Relaxed structures from a DFT study of interstitial S inside the layer in free-standing monolayer MoSSe (Janus 2H)

They can include metastable forms and reference structures, such as a clean host or a free molecule. Learned potentials proposed many of the starting structures, and made any amorphous part.

A slab (Mo36S37Se36, charge +1, net moment 1 μB), relaxed in rev-vdW-DF2:
109
Lattice="19.416 0 0 -9.708 16.8147 0 0 0 19" pbc="T T F"
Se 6.467 1.864 7.742
Se 9.711 1.87 7.711
Se 12.954 1.864 7.742
Se 4.857 4.67 7.728
Se 8.094 4.67 7.711
Se 11.328 4.67 7.711
Se 14.565 4.67 7.728
Se -3.232 7.474 7.722
Se 0.003 7.471 7.724
Se 3.238 7.474 7.721
Se 6.476 7.474 7.728
Se 9.711 7.482 7.742
Se 12.946 7.474 7.728
Se -1.617 10.277 7.724
Se 1.623 10.277 7.724
Se 0.003 13.077 7.722
Se -1.616 15.881 7.728
Se 1.622 15.881 7.728
Se 0.003 1.886 7.839
Se 3.227 1.865 7.821
Se 16.195 1.864 7.822
Se -1.616 4.668 7.768
Se 1.622 4.668 7.768
Se -4.854 10.276 7.768
Se 4.86 10.276 7.768
Se 8.09 10.288 7.822
Se 11.332 10.288 7.822
Se -6.453 13.069 7.839
Se -3.235 13.081 7.768
Se 3.241 13.081 7.768
Se 6.46 13.069 7.839
Se -4.86 15.872 7.821
Se 4.866 15.872 7.821
Se 9.711 13.077 8.071
Se -8.086 15.881 8.071
Se 8.093 15.881 8.072
Mo 9.711 0.005 9.428
Mo 8.101 2.807 9.425
Mo 11.321 2.807 9.425
Mo -3.245 5.625 9.445
Mo 3.251 5.625 9.444
Mo 6.479 5.602 9.429
Mo 9.711 5.596 9.425
Mo 12.943 5.602 9.429
Mo -4.84 8.387 9.445
Mo -1.612 8.409 9.431
Mo 1.617 8.41 9.431
Mo 4.846 8.387 9.445
Mo 0.003 11.206 9.431
Mo -1.592 14.013 9.444
Mo 1.598 14.013 9.445
Mo 6.512 0.001 9.466
Mo 12.91 0.001 9.466
Mo 4.876 2.834 9.466
Mo 14.546 2.834 9.466
Mo -1.615 2.862 9.54
Mo 1.621 2.862 9.54
Mo 0.003 5.633 9.459
Mo 8.075 8.375 9.467
Mo 11.347 8.375 9.467
Mo -6.417 11.18 9.54
Mo -3.208 11.196 9.459
Mo 3.214 11.196 9.459
Mo 6.423 11.18 9.541
Mo -4.799 13.982 9.54
Mo 4.806 13.982 9.541
Mo 3.352 0.065 9.593
Mo 16.07 0.065 9.594
Mo 9.711 11.08 9.594
Mo 0.003 0.315 9.751
Mo -7.814 13.854 9.75
Mo 7.82 13.855 9.751
S 9.711 14.947 10.287
S 6.51 1.889 10.981
S 9.711 1.875 10.96
S 12.912 1.888 10.981
S 4.877 4.703 10.982
S 8.099 4.667 10.96
S 11.323 4.667 10.96
S 14.545 4.703 10.983
S -1.635 4.761 11.014
S 1.641 4.761 11.014
S 6.456 7.44 10.983
S 9.711 7.433 10.981
S 12.966 7.44 10.983
S -3.222 7.479 10.977
S 0.003 7.5 10.978
S 3.228 7.479 10.977
S -4.782 10.213 11.014
S 4.788 10.213 11.014
S -1.592 10.262 10.979
S 1.598 10.262 10.979
S -3.144 13.051 11.014
S 0.003 13.066 10.977
S 3.15 13.051 11.014
S -1.577 15.881 10.982
S 1.583 15.881 10.983
S 3.301 1.976 11.06
S 16.121 1.976 11.061
S 8.031 10.168 11.061
S 11.391 10.168 11.061
S -4.727 15.88 11.06
S 4.733 15.88 11.061
S 0.003 2.141 11.216
S -6.233 12.942 11.216
S 6.239 12.942 11.217
S 9.711 12.725 11.289
S -7.78 16.057 11.288
S 7.787 16.057 11.289

A slab (Mo36S37Se36), relaxed in rev-vdW-DF2:
109
Lattice="19.416 0 0 -9.708 16.8147 0 0 0 19" pbc="T T F"
Se 6.453 1.858 7.709
Se 9.708 1.863 7.665
Se 12.963 1.857 7.708
Se 4.839 4.673 7.701
Se 8.085 4.674 7.665
Se 11.331 4.674 7.665
Se 14.577 4.673 7.7
Se -3.229 7.477 7.713
Se 0 7.463 7.725
Se 3.229 7.477 7.713
Se 6.463 7.485 7.701
Se 9.708 7.495 7.709
Se 12.953 7.485 7.701
Se -1.627 10.281 7.725
Se 1.627 10.281 7.725
Se 0 13.07 7.713
Se -1.624 15.867 7.701
Se 1.624 15.867 7.701
Se 3.204 1.857 7.826
Se 16.212 1.857 7.825
Se -1.607 4.64 7.782
Se 1.607 4.64 7.782
Se -4.875 10.301 7.783
Se 4.875 10.301 7.783
Se 8.084 10.309 7.826
Se 11.332 10.309 7.826
Se -3.268 13.084 7.783
Se 3.269 13.084 7.783
Se -4.88 15.858 7.826
Se 4.88 15.858 7.826
Se 0 1.81 7.929
Se -6.522 13.107 7.929
Se 6.523 13.107 7.929
Se 9.708 13.122 8.206
Se -8.128 15.859 8.206
Se 8.129 15.858 8.206
Mo 6.519 -0.001 9.442
Mo 9.708 0.002 9.39
Mo 12.897 -0.001 9.441
Mo 4.877 2.843 9.442
Mo 8.099 2.807 9.377
Mo 11.317 2.807 9.377
Mo 14.539 2.843 9.441
Mo -3.246 5.625 9.433
Mo 3.246 5.625 9.433
Mo 6.474 5.604 9.391
Mo 9.708 5.595 9.377
Mo 12.942 5.604 9.39
Mo -4.842 8.389 9.433
Mo -1.614 8.41 9.427
Mo 1.614 8.41 9.427
Mo 4.842 8.389 9.433
Mo 8.066 8.367 9.441
Mo 11.35 8.367 9.441
Mo 0 11.205 9.427
Mo -1.596 14.011 9.433
Mo 1.596 14.011 9.433
Mo 0 5.631 9.467
Mo -3.214 11.197 9.467
Mo 3.214 11.197 9.467
Mo 3.39 0.088 9.615
Mo 16.027 0.088 9.615
Mo -1.62 2.854 9.574
Mo 1.62 2.854 9.575
Mo 9.708 11.033 9.615
Mo -6.428 11.182 9.575
Mo 6.428 11.182 9.575
Mo -4.808 13.988 9.575
Mo 4.808 13.988 9.575
Mo 0 0.282 9.899
Mo -7.845 13.871 9.9
Mo 7.846 13.871 9.9
S 9.708 14.946 10.767
S 6.521 1.897 10.945
S 9.708 1.88 10.911
S 12.895 1.897 10.944
S 8.1 4.665 10.912
S 11.316 4.665 10.911
S 9.708 7.417 10.945
S 4.885 4.71 10.957
S 14.531 4.709 10.956
S -1.646 4.771 11.022
S 1.646 4.771 11.022
S 6.454 7.427 10.957
S 12.962 7.427 10.957
S -3.228 7.478 10.967
S 0 7.503 10.977
S 3.228 7.478 10.967
S -4.781 10.201 11.022
S 4.781 10.201 11.022
S -1.592 10.26 10.977
S 1.592 10.261 10.977
S -3.135 13.052 11.022
S 0 13.069 10.967
S 3.135 13.052 11.022
S -1.568 15.888 10.957
S 1.569 15.888 10.957
S 3.336 2.002 11.071
S 16.08 2.002 11.07
S 8.025 10.122 11.071
S 11.391 10.122 11.071
S -4.688 15.901 11.071
S 4.688 15.901 11.07
S 0 2.164 11.28
S 9.708 12.612 11.335
S -6.216 12.93 11.281
S 6.216 12.931 11.281
S -7.686 16.113 11.335
S 7.687 16.114 11.334

A slab (Mo36S37Se36, charge -1, net moment 1 μB), relaxed in rev-vdW-DF2:
109
Lattice="19.416 0 0 -9.708 16.8147 0 0 0 19" pbc="T T F"
Se 6.45 1.856 7.713
Se 9.704 1.863 7.669
Se 12.962 1.858 7.71
Se 4.836 4.671 7.703
Se 8.084 4.676 7.668
Se 11.329 4.674 7.666
Se 14.579 4.668 7.699
Se -3.226 7.471 7.711
Se 0 7.458 7.727
Se 3.229 7.474 7.718
Se 6.465 7.488 7.707
Se 9.705 7.499 7.712
Se 12.959 7.481 7.695
Se -1.626 10.274 7.722
Se 1.622 10.276 7.725
Se -0.004 13.067 7.714
Se -1.629 15.865 7.704
Se 1.622 15.863 7.699
Se 16.212 1.85 7.826
Se 3.203 1.856 7.823
Se -1.605 4.634 7.786
Se 1.607 4.632 7.784
Se -4.874 10.295 7.778
Se 4.864 10.295 7.776
Se 8.082 10.321 7.839
Se 11.352 10.297 7.801
Se -3.27 13.077 7.781
Se 3.263 13.083 7.78
Se -4.886 15.857 7.826
Se 4.874 15.858 7.816
Se -0.002 1.801 7.93
Se -6.522 13.107 7.928
Se 6.508 13.102 7.923
Se 9.704 13.116 8.21
Se 8.127 15.847 8.195
Se -8.137 15.855 8.211
Mo 4.874 2.843 9.444
Mo 8.095 2.81 9.38
Mo 11.316 2.807 9.378
Mo 14.54 2.843 9.441
Mo -3.247 5.621 9.433
Mo 3.242 5.62 9.436
Mo 6.472 5.601 9.395
Mo 9.708 5.598 9.379
Mo 12.947 5.598 9.389
Mo -4.835 8.383 9.43
Mo -1.615 8.407 9.427
Mo 1.611 8.406 9.429
Mo 4.837 8.391 9.437
Mo 8.066 8.372 9.447
Mo 11.363 8.369 9.437
Mo -0.005 11.2 9.427
Mo -1.599 14.008 9.434
Mo 1.591 14.009 9.431
Mo -3.196 16.811 9.444
Mo -0.001 16.812 9.392
Mo 3.187 16.812 9.439
Mo 0.002 5.623 9.47
Mo -3.212 11.186 9.465
Mo 3.208 11.187 9.467
Mo 3.388 0.09 9.617
Mo 16.021 0.078 9.611
Mo 1.62 2.849 9.577
Mo -1.614 2.851 9.578
Mo 9.758 11.002 9.614
Mo -6.427 11.175 9.57
Mo 6.393 11.194 9.575
Mo -4.807 13.983 9.575
Mo 4.803 14 9.574
Mo -0.008 0.276 9.903
Mo -7.848 13.867 9.899
Mo 7.829 13.885 9.895
S 9.699 14.934 10.779
S 6.518 1.895 10.946
S 9.706 1.878 10.911
S 12.896 1.896 10.942
S 8.1 4.668 10.914
S 11.317 4.666 10.911
S 9.713 7.423 10.943
S 4.882 4.709 10.961
S 14.532 4.705 10.957
S -1.645 4.768 11.023
S 1.644 4.765 11.025
S 6.453 7.431 10.959
S 12.969 7.422 10.954
S -3.226 7.473 10.967
S -0.002 7.498 10.978
S 3.224 7.475 10.969
S -4.78 10.196 11.019
S 4.769 10.199 11.029
S -1.593 10.256 10.979
S 1.586 10.257 10.979
S -3.137 13.043 11.021
S -0.002 13.065 10.966
S 3.131 13.05 11.017
S -1.572 15.886 10.957
S 1.568 15.885 10.956
S 3.335 2.001 11.076
S 16.08 1.995 11.066
S 8.023 10.147 11.056
S 11.418 10.106 11.084
S -4.696 15.894 11.072
S 4.684 15.902 11.072
S 0 2.158 11.285
S 9.722 12.6 11.323
S -6.215 12.926 11.276
S 6.204 12.939 11.277
S -7.695 16.117 11.333
S 7.683 16.11 11.334

A slab (Mo36S37Se36, charge -2), relaxed in r2SCAN+rVV10:
109
Lattice="19.4219 0 0 -9.7109 16.8198 0 0 0 19" pbc="T T F"
Se -7.647 15.628 7.494
Se 6.423 1.87 7.746
Se 9.679 1.888 7.703
Se 12.925 1.891 7.715
Se 8.059 4.679 7.727
Se 11.296 4.692 7.711
Se 14.536 4.681 7.715
Se -1.654 4.755 7.7
Se -3.249 7.497 7.672
Se 0.015 7.483 7.685
Se 3.25 7.454 7.716
Se 6.475 7.475 7.732
Se 9.688 7.501 7.727
Se 12.916 7.494 7.703
Se -4.834 10.259 7.673
Se -1.587 10.262 7.653
Se 1.646 10.263 7.669
Se 4.88 10.279 7.717
Se 11.303 10.322 7.747
Se -3.163 13.039 7.653
Se 0.03 13.063 7.653
Se 3.238 13.065 7.685
Se -1.59 15.876 7.673
Se 1.594 15.885 7.672
Se 4.765 15.875 7.701
Se 16.162 1.882 7.821
Se 4.816 4.618 7.766
Se 1.601 4.661 7.761
Se 8.12 10.34 7.766
Se -6.386 13.008 7.759
Se 6.475 13.104 7.762
Se -4.747 15.846 7.759
Se 3.123 1.768 7.877
Se -0.068 1.941 7.859
Se 9.741 13.231 7.878
Se 7.995 15.909 7.858
Mo 0.023 11.2 9.35
Mo 8.069 2.807 9.413
Mo 11.294 2.816 9.395
Mo 14.512 2.835 9.429
Mo 3.22 5.616 9.436
Mo 6.451 5.603 9.426
Mo 9.684 5.622 9.408
Mo 12.919 5.631 9.395
Mo -3.27 5.682 9.394
Mo -0.027 5.677 9.417
Mo -4.847 8.417 9.374
Mo -1.61 8.427 9.361
Mo 1.624 8.423 9.381
Mo 4.852 8.412 9.409
Mo 8.084 8.432 9.426
Mo 11.315 8.429 9.413
Mo -6.405 11.132 9.419
Mo -3.183 11.184 9.358
Mo 3.228 11.202 9.381
Mo 6.458 11.224 9.436
Mo -4.698 13.925 9.402
Mo -1.566 13.984 9.358
Mo 1.608 14.001 9.362
Mo 4.78 14.005 9.417
Mo -3.133 16.801 9.419
Mo -0.002 16.809 9.374
Mo 3.155 16.811 9.394
Mo 4.824 2.765 9.475
Mo 1.513 2.893 9.531
Mo -1.667 3.041 9.494
Mo 9.728 11.26 9.475
Mo -7.85 14.01 9.538
Mo 7.962 14.065 9.532
Mo -6.348 16.612 9.538
Mo 6.243 16.743 9.495
Mo 18.646 0.446 9.762
S -8.652 16.207 9.873
S 9.694 1.86 10.911
S 12.89 1.874 10.922
S 16.117 1.908 10.936
S 8.077 4.676 10.936
S 11.305 4.686 10.918
S 14.534 4.72 10.922
S -3.239 7.531 10.905
S -0.002 7.54 10.916
S 3.228 7.5 10.93
S 6.462 7.482 10.94
S 9.7 7.487 10.936
S 12.947 7.495 10.912
S -4.777 10.237 10.917
S -1.579 10.273 10.887
S 1.616 10.28 10.9
S 4.83 10.274 10.93
S -3.109 13.008 10.919
S 0.025 13.051 10.887
S 3.18 13.052 10.917
S -1.544 15.838 10.917
S 1.569 15.859 10.906
S 3.174 1.792 10.974
S 6.483 1.852 10.957
S 4.833 4.661 10.96
S 1.588 4.779 10.986
S -1.68 4.876 10.986
S 8.091 10.303 10.96
S 11.349 10.279 10.957
S -6.261 12.928 10.956
S 6.366 13.055 10.986
S 9.746 13.175 10.974
S -4.616 15.778 10.956
S 4.647 15.837 10.987
S -0.125 2.223 11.192
S 7.721 15.817 11.194
S -7.369 15.468 11.506

A slab (Mo36S37Se36, charge -2), relaxed in rev-vdW-DF2:
109
Lattice="19.416 0 0 -9.708 16.8147 0 0 0 19" pbc="T T F"
Se -7.651 15.627 7.477
Se -3.242 7.491 7.641
Se -4.827 10.253 7.643
Se -1.58 10.256 7.621
Se 1.652 10.256 7.638
Se -3.158 13.033 7.623
Se 0.036 13.056 7.621
Se -1.585 15.868 7.643
Se 1.599 15.877 7.641
Se 6.427 1.866 7.721
Se 9.683 1.884 7.675
Se 12.93 1.886 7.688
Se 1.608 4.649 7.737
Se 4.821 4.612 7.741
Se 8.063 4.674 7.701
Se 11.3 4.686 7.685
Se 14.54 4.674 7.688
Se -1.646 4.75 7.669
Se 3.256 7.446 7.689
Se 0.023 7.475 7.656
Se 6.48 7.469 7.706
Se 9.692 7.495 7.701
Se 12.918 7.487 7.675
Se 4.887 10.272 7.689
Se 8.124 10.333 7.741
Se 11.306 10.316 7.721
Se -6.381 13.002 7.734
Se 3.245 13.057 7.656
Se 6.485 13.098 7.737
Se -4.743 15.841 7.734
Se 4.771 15.865 7.669
Se -0.063 1.933 7.839
Se 16.167 1.876 7.8
Se 8.002 15.903 7.839
Se 3.128 1.763 7.858
Se 9.745 13.224 7.858
Mo -1.603 8.421 9.347
Mo -3.176 11.177 9.343
Mo 0.029 11.193 9.334
Mo -1.559 13.977 9.343
Mo 1.613 13.992 9.347
Mo 8.074 2.801 9.403
Mo 11.298 2.81 9.384
Mo 14.515 2.83 9.42
Mo 3.225 5.61 9.427
Mo 6.455 5.598 9.417
Mo 9.688 5.616 9.398
Mo 12.924 5.626 9.384
Mo -3.26 5.678 9.381
Mo -0.021 5.672 9.406
Mo -4.838 8.412 9.361
Mo 1.629 8.417 9.368
Mo 4.857 8.406 9.398
Mo 8.088 8.425 9.417
Mo 11.319 8.422 9.402
Mo -6.396 11.123 9.409
Mo 3.233 11.195 9.368
Mo 6.462 11.217 9.427
Mo -4.691 13.918 9.392
Mo 4.785 13.997 9.406
Mo -3.124 16.792 9.409
Mo 0.004 16.799 9.361
Mo 3.16 16.799 9.381
Mo 4.83 2.761 9.468
Mo 1.518 2.886 9.528
Mo -1.659 3.047 9.486
Mo 9.732 11.251 9.468
Mo -7.84 13.998 9.536
Mo 7.967 14.057 9.528
Mo -6.336 16.606 9.536
Mo 6.239 16.729 9.486
Mo 18.631 0.454 9.765
S -8.65 16.202 9.859
S 9.698 1.853 10.91
S 12.894 1.866 10.921
S 16.125 1.9 10.932
S 8.082 4.67 10.937
S 11.311 4.68 10.917
S 14.539 4.716 10.922
S -3.23 7.528 10.903
S 0.004 7.536 10.914
S 3.232 7.496 10.929
S 6.466 7.477 10.941
S 9.705 7.48 10.937
S 12.953 7.489 10.91
S -4.765 10.231 10.916
S -1.571 10.267 10.883
S 1.62 10.274 10.897
S 4.832 10.268 10.929
S -3.1 13 10.917
S 0.031 13.042 10.883
S 3.183 13.044 10.914
S -1.535 15.826 10.916
S 1.574 15.848 10.903
S 3.18 1.789 10.978
S 6.491 1.846 10.959
S 4.839 4.658 10.962
S 1.592 4.777 10.989
S -1.674 4.88 10.991
S 8.093 10.295 10.962
S 11.355 10.27 10.958
S -6.246 12.917 10.961
S 6.367 13.047 10.989
S 9.749 13.166 10.977
S -4.602 15.766 10.961
S 4.645 15.824 10.991
S -0.122 2.231 11.202
S 7.716 15.805 11.201
S -7.339 15.447 11.523
